Relaxed crystal structures

Sr2Cu2IrO5 (P2/m), relaxed in r2SCAN:
{"group": "P2/m", "cell": {"a": 5.946, "b": 3.465, "c": 14.559, "beta": 96.7}, "sites": [["Sr", "2m", 0.1337, 0, 0.3888], ["Sr", "2n", 0.3616, 0.5, 0.6038], ["Cu", "2m", 0.3162, 0, 0.82], ["Cu", "2n", 0.2761, 0.5, 0.1777], ["Ir", "1a", 0, 0, 0], ["Ir", "1e", 0.5, 0.5, 0], ["O", "1f", 0, 0.5, 0.5], ["O", "1g", 0.5, 0, 0.5], ["O", "2m", 0.2322, 0, 0.7019], ["O", "2m", 0.3203, 0, 0.9468], ["O", "2n", 0.1829, 0.5, 0.0523], ["O", "2n", 0.2838, 0.5, 0.297]]}

Sr2Cu2IrO5 (C2/c), relaxed in r2SCAN:
{"group": "C2/c", "cell": {"a": 7.009, "b": 15.236, "c": 5.663, "beta": 114.27}, "sites": [["Ir", "4e", 0, 0.0953, 0.25], ["O", "4a", 0, 0, 0], ["O", "8f", 1.001, 0.1783, 0.9887], ["O", "8f", 0.3247, 0.0934, 0.4106], ["Sr", "8f", 0.268, 0.0873, 0.8883], ["Cu", "8f", 0.3911, 0.2127, 0.447]]}

Sr2Cu2IrO5 (Cmmm), relaxed in r2SCAN:
{"group": "Cmmm", "cell": {"a": 3.875, "b": 19.824, "c": 3.547}, "sites": [["Ir", "2a", 0, 0, 0], ["Cu", "4i", 0, 0.2009, 0], ["O", "2b", 0.5, 0, 0], ["O", "4i", 0, 0.104, 0], ["O", "4i", 0, 0.2968, 0], ["Sr", "4j", 0, 0.3959, 0.5]]}

Sr2Cu2IrO5 (P-1), relaxed in r2SCAN:
{"group": "P-1", "cell": {"a": 5.485, "b": 6.587, "c": 9.585, "alpha": 62.38, "beta": 83.17, "gamma": 63.82}, "sites": [["Ir", "2i", -0.0002, 0.9691, 0.1758], ["O", "2i", 0.2456, 0.9874, 0.9889], ["O", "2i", 0.2744, 0.9015, 0.3259], ["O", "2i", 0.7508, 0.9382, 0.352], ["O", "2i", 0.8269, 0.3413, 0.1173], ["O", "2i", 0.1732, 0.5868, 0.2549], ["Sr", "2i", 0.3448, 0.2923, 0.1455], ["Sr", "2i", 0.6501, 0.6447, 0.2298], ["Cu", "2i", 0.7546, 0.0536, 0.4982], ["Cu", "2i", 0.197, 0.3549, 0.4603]]}

Sr2Cu2IrO5 (I4/mmm), relaxed in r2SCAN:
{"group": "I4/mmm", "cell": {"a": 3.903, "c": 134.351}, "sites": [["Cu", "4c", 0, 0.5, 0], ["Cu", "4e", 0, 0, 0.0113], ["Cu", "4e", 0, 0, 0.4888], ["Cu", "8g", 0, 0.5, 0.0227], ["Cu", "4e", 0, 0, 0.0364], ["O", "8g", 0, 0.5, 0.0368], ["Sr", "4e", 0, 0, 0.451], ["Cu", "4e", 0, 0, 0.0618], ["O", "8g", 0, 0.5, 0.0617], ["Sr", "4e", 0, 0, 0.4253], ["Cu", "4e", 0, 0, 0.0877], ["O", "8g", 0, 0.5, 0.0874], ["Sr", "4e", 0, 0, 0.3994], ["O", "4e", 0, 0, 0.1045], ["Ir", "4e", 0, 0, 0.1187], ["O", "8g", 0, 0.5, 0.1199], ["Sr", "4e", 0, 0, 0.3663], ["O", "4e", 0, 0, 0.1345], ["Ir", "4e", 0, 0, 0.1496], ["O", "8g", 0, 0.5, 0.1496], ["Sr", "4e", 0, 0, 0.337], ["O", "4e", 0, 0, 0.1648], ["O", "4e", 0, 0, 0.3189], ["Sr", "4e", 0, 0, 0.1829], ["Ir", "4e", 0, 0, 0.3039], ["O", "8g", 0, 0.5, 0.1966], ["Sr", "4e", 0, 0, 0.2115], ["O", "4e", 0, 0, 0.2885], ["Ir", "4e", 0, 0, 0.2732], ["O", "8g", 0, 0.5, 0.2264], ["Sr", "4e", 0, 0, 0.24], ["O", "4e", 0, 0, 0.2581]]}

Sr2Cu2IrO5 (Cmce), relaxed in r2SCAN:
{"group": "Cmce", "cell": {"a": 68.52, "b": 5.491, "c": 5.491}, "sites": [["Cu", "4a", 0, 0, 0], ["Cu", "4b", 0.5, 0, 0], ["Cu", "16g", 0.0218, 0.2501, 0.2499], ["Cu", "8d", 0.0487, 0, 0], ["O", "16g", 0.049, 0.2521, 0.248], ["Sr", "8d", 0.4257, 0, 0], ["O", "8d", 0.0807, 0, 0], ["Ir", "8d", 0.1082, 0, 0], ["O", "16g", 0.1083, 0.1866, 0.3134], ["Sr", "8d", 0.3637, 0, 0], ["O", "8d", 0.1382, 0, 0], ["O", "8d", 0.3273, 0, 0], ["Sr", "8d", 0.1747, 0, 0], ["Ir", "8d", 0.2972, 0, 0], ["O", "16g", 0.2972, 0.1962, 0.3038], ["Sr", "8d", 0.231, 0, 0], ["O", "8d", 0.2671, 0, 0]]}

Sr2Cu2IrO5 (I4/mmm), relaxed in r2SCAN:
{"group": "I4/mmm", "cell": {"a": 3.897, "c": 68.094}, "sites": [["Cu", "2a", 0, 0, 0], ["Cu", "2b", 0, 0, 0.5], ["Cu", "8g", 0, 0.5, 0.0217], ["Cu", "4e", 0, 0, 0.0492], ["O", "8g", 0, 0.5, 0.0491], ["Sr", "4e", 0, 0, 0.4258], ["O", "4e", 0, 0, 0.081], ["Ir", "4e", 0, 0, 0.1097], ["O", "8g", 0, 0.5, 0.111], ["Sr", "4e", 0, 0, 0.363], ["O", "4e", 0, 0, 0.1405], ["O", "4e", 0, 0, 0.3268], ["Sr", "4e", 0, 0, 0.1757], ["Ir", "4e", 0, 0, 0.2967], ["O", "8g", 0, 0.5, 0.2035], ["Sr", "4e", 0, 0, 0.2307], ["O", "4e", 0, 0, 0.2663]]}

Sr2Cu2IrO5 (P-1), relaxed in r2SCAN:
{"group": "P-1", "cell": {"a": 5.944, "b": 7.665, "c": 11.677, "alpha": 90.19, "beta": 97.12, "gamma": 88.35}, "sites": [["Ir", "2i", 0.314, 0.1244, 0.2543], ["Ir", "2i", 0.3103, 0.6242, 0.2527], ["O", "2i", 0.3809, 0.3743, 0.2517], ["O", "2i", 0.2416, 0.8749, 0.2522], ["O", "2i", 0.0429, 0.1464, 0.1267], ["O", "2i", 0.0364, 0.6101, 0.1283], ["O", "2i", 0.5254, 0.1021, 0.1283], ["O", "2i", 0.5177, 0.6394, 0.1252], ["O", "2i", 0.0773, 0.1446, 0.3731], ["O", "2i", 0.096, 0.5905, 0.3749], ["O", "2i", 0.6095, 0.106, 0.3733], ["O", "2i", 0.5869, 0.6573, 0.3734], ["Sr", "2i", 0.263, 0.3751, 0.038], ["Sr", "2i", 0.2551, 0.8766, 0.0381], ["Sr", "2i", 0.8169, 0.3704, 0.2498], ["Sr", "2i", 0.8033, 0.8751, 0.2498], ["Cu", "2i", 0.5248, 0.2338, 0.4985], ["Cu", "2i", -0.0213, 0.2661, 0.5026], ["Cu", "2i", 0.228, 0.0147, 0.4967], ["Cu", "2i", 0.2774, 0.4824, 0.5019]]}

Sr2Cu2IrO5 (C2/c), relaxed in r2SCAN:
{"group": "C2/c", "cell": {"a": 68.501, "b": 5.493, "c": 5.492, "beta": 90.06}, "sites": [["Cu", "4c", 0.25, 0.25, 0], ["Cu", "4d", 0.25, 0.25, 0.5], ["Cu", "8f", 0.2719, 0.5002, 0.2502], ["Cu", "8f", 0.2716, -0.0001, 0.7504], ["Cu", "8f", 0.2987, 0.2501, 0.0011], ["O", "8f", 0.2992, 0.5017, 0.2491], ["O", "8f", 0.2988, 0.9977, 0.7533], ["Sr", "8f", 0.6757, 0.2483, -0.0017], ["O", "8f", 0.3307, 0.235, -0.0044], ["Ir", "8f", 0.3582, 0.2512, 0.0021], ["O", "8f", 0.3575, 0.4362, 0.3156], ["O", "8f", 0.3593, 0.0608, 0.6909], ["Sr", "8f", 0.6137, 0.2502, 0.0066], ["O", "8f", 0.3882, 0.2577, 0.0018], ["O", "8f", 0.5773, 0.2494, 0.0013], ["Sr", "8f", 0.4247, 0.2518, -0.0034], ["Ir", "8f", 0.5472, 0.2485, 0.0005], ["O", "8f", 0.5473, 0.4449, 0.308], ["O", "8f", 0.5471, 0.055, 0.6932], ["Sr", "8f", 0.4809, 0.2515, -0.0002], ["O", "8f", 0.5171, 0.252, 0.0005]]}

Sr2Cu2IrO5 (C2/m), relaxed in r2SCAN:
{"group": "C2/m", "cell": {"a": 5.503, "b": 68.205, "c": 5.503, "beta": 90}, "sites": [["Cu", "2a", 0, 0, 0], ["Cu", "2b", 0, 0.5, 0], ["Cu", "2c", 0, 0, 0.5], ["Cu", "2d", 0, 0.5, 0.5], ["Cu", "8j", 0.2526, 0.0219, 0.2438], ["Cu", "8j", 0.2439, 0.0219, 0.7475], ["Cu", "4g", 0, 0.0476, 0], ["Ir", "4h", 0, 0.5481, 0.5], ["O", "8j", 0.2872, 0.0498, 0.2141], ["O", "8j", 0.2141, 0.0498, 0.7127], ["Sr", "4g", 0, 0.5784, 0], ["Sr", "4h", 0, 0.0784, 0.5], ["O", "4g", 0, 0.0806, 0], ["O", "4h", 0, 0.5781, 0.5], ["Ir", "4g", 0, 0.1084, 0], ["Cu", "4h", 0, 0.6093, 0.5], ["O", "8j", 0.2079, 0.1084, 0.2827], ["O", "8j", 0.2828, 0.1084, 0.7919], ["Sr", "4g", 0, 0.6354, 0], ["Sr", "4h", 0, 0.1354, 0.5], ["O", "4g", 0, 0.1382, 0], ["O", "4h", 0, 0.6392, 0.5], ["O", "4g", 0, 0.6726, 0], ["O", "4h", 0, 0.1726, 0.5], ["Sr", "4g", 0, 0.1743, 0], ["Sr", "4h", 0, 0.6741, 0.5], ["Ir", "4g", 0, 0.7026, 0], ["Ir", "4h", 0, 0.2026, 0.5], ["O", "8j", 0.1995, 0.2972, 0.3003], ["O", "8j", 0.3014, 0.2973, 0.8012], ["Sr", "4g", 0, 0.2309, 0], ["Sr", "4h", 0, 0.7309, 0.5], ["O", "4g", 0, 0.7329, 0], ["O", "4h", 0, 0.2329, 0.5]]}

Sr2Cu2IrO5 (Pnnm), relaxed in r2SCAN:
{"group": "Pnnm", "cell": {"a": 3.955, "b": 9.445, "c": 7.486}, "sites": [["Sr", "4g", 0.4744, 0.1966, 0], ["Cu", "4e", 0, 0, 0.2659], ["Ir", "2c", 0, 0.5, 0], ["O", "2a", 0, 0, 0], ["O", "8h", 0.1594, 0.6323, 0.1851]]}
